Relaxed crystal structures

Nb2Se (C2/m), relaxed in r2SCAN:
{"group": "C2/m", "cell": {"a": 14.249, "b": 3.401, "c": 9.404, "beta": 93.17}, "sites": [["Nb", "4i", 0.2394, 0, 0.122], ["Nb", "4i", 0.2853, 0, 0.6271], ["Nb", "4i", 0.4211, 0, 0.9246], ["Nb", "4i", 0.102, 0, 0.8281], ["Se", "4i", 0.3593, 0, 0.3764], ["Se", "4i", 0.077, 0, 0.2931]]}

Nb2Se (C2/m), relaxed in r2SCAN:
{"group": "C2/m", "cell": {"a": 18.793, "b": 3.403, "c": 11.818, "beta": 102.37}, "sites": [["Nb", "4i", 0.302, 0, 0.8064], ["Nb", "4i", 0.1893, 0, 0.9922], ["Nb", "4i", 0.4347, 0, 0.0285], ["Nb", "4i", 0.322, 0, 0.2167], ["Nb", "4i", 0.2122, 0, 0.4002], ["Nb", "4i", 0.0728, 0, 0.1696], ["Se", "4i", 0.401, 0, 0.6549], ["Se", "4i", 0.1816, 0, 0.6097], ["Se", "4i", 0.0684, 0, 0.8]]}

Nb2Se (C2/m), relaxed in r2SCAN:
{"group": "C2/m", "cell": {"a": 19.167, "b": 3.429, "c": 11.595, "beta": 106.15}, "sites": [["Nb", "4i", 0.3044, 0, 0.8137], ["Nb", "4i", 0.1897, 0, 0.9861], ["Nb", "4i", 0.4309, 0, 0.0498], ["Nb", "4i", 0.3234, 0, 0.2265], ["Nb", "4i", 0.209, 0, 0.3903], ["Nb", "4i", 0.0617, 0, 0.1413], ["Se", "4i", 0.4007, 0, 0.671], ["Se", "4i", 0.1824, 0, 0.6034], ["Se", "4i", 0.067, 0, 0.7764]]}

Nb2Se (C2/m), relaxed in r2SCAN:
{"group": "I2/m", "cell": {"a": 23.395, "b": 3.43, "c": 18.768, "beta": 92.29}, "sites": [["Nb", "4i", 0.354, 0, 0.1985], ["Nb", "4i", 0.2446, 0, 0.3088], ["Nb", "4i", 0.2635, 0, 0.0729], ["Nb", "4i", 0.1541, 0, 0.175], ["Nb", "4i", 0.0461, 0, 0.2865], ["Nb", "4i", 0.1385, 0, 0.4307], ["Nb", "4i", 0.8461, 0, 0.3236], ["Nb", "4i", 0.7512, 0, 0.1872], ["Nb", "4i", 0.7438, 0, 0.4442], ["Nb", "4i", 0.6476, 0, 0.2975], ["Nb", "4i", 0.5521, 0, 0.1624], ["Nb", "4i", 0.659, 0, 0.0587], ["Se", "4i", 0.4461, 0, 0.1067], ["Se", "4i", 0.4324, 0, 0.3192], ["Se", "4i", 0.3225, 0, 0.4307], ["Se", "4i", 0.9265, 0, 0.4445], ["Se", "4i", 0.9396, 0, 0.2295], ["Se", "4i", 0.84, 0, 0.0938]]}

Ta2Se (C2/m), relaxed in r2SCAN:
{"group": "I2/m", "cell": {"a": 23.147, "b": 3.408, "c": 18.769, "beta": 91.95}, "sites": [["Ta", "4i", 0.3539, 0, 0.1975], ["Ta", "4i", 0.2449, 0, 0.3095], ["Ta", "4i", 0.2637, 0, 0.072], ["Ta", "4i", 0.1554, 0, 0.1768], ["Ta", "4i", 0.0457, 0, 0.2881], ["Ta", "4i", 0.1397, 0, 0.4315], ["Ta", "4i", 0.8462, 0, 0.3226], ["Ta", "4i", 0.7518, 0, 0.1868], ["Ta", "4i", 0.7443, 0, 0.4447], ["Ta", "4i", 0.6488, 0, 0.2987], ["Ta", "4i", 0.5526, 0, 0.1648], ["Ta", "4i", 0.6596, 0, 0.0591], ["Se", "4i", 0.447, 0, 0.1045], ["Se", "4i", 0.4328, 0, 0.3194], ["Se", "4i", 0.3243, 0, 0.4314], ["Se", "4i", 0.9274, 0, 0.4445], ["Se", "4i", 0.9402, 0, 0.2257], ["Se", "4i", 0.8424, 0, 0.092]]}
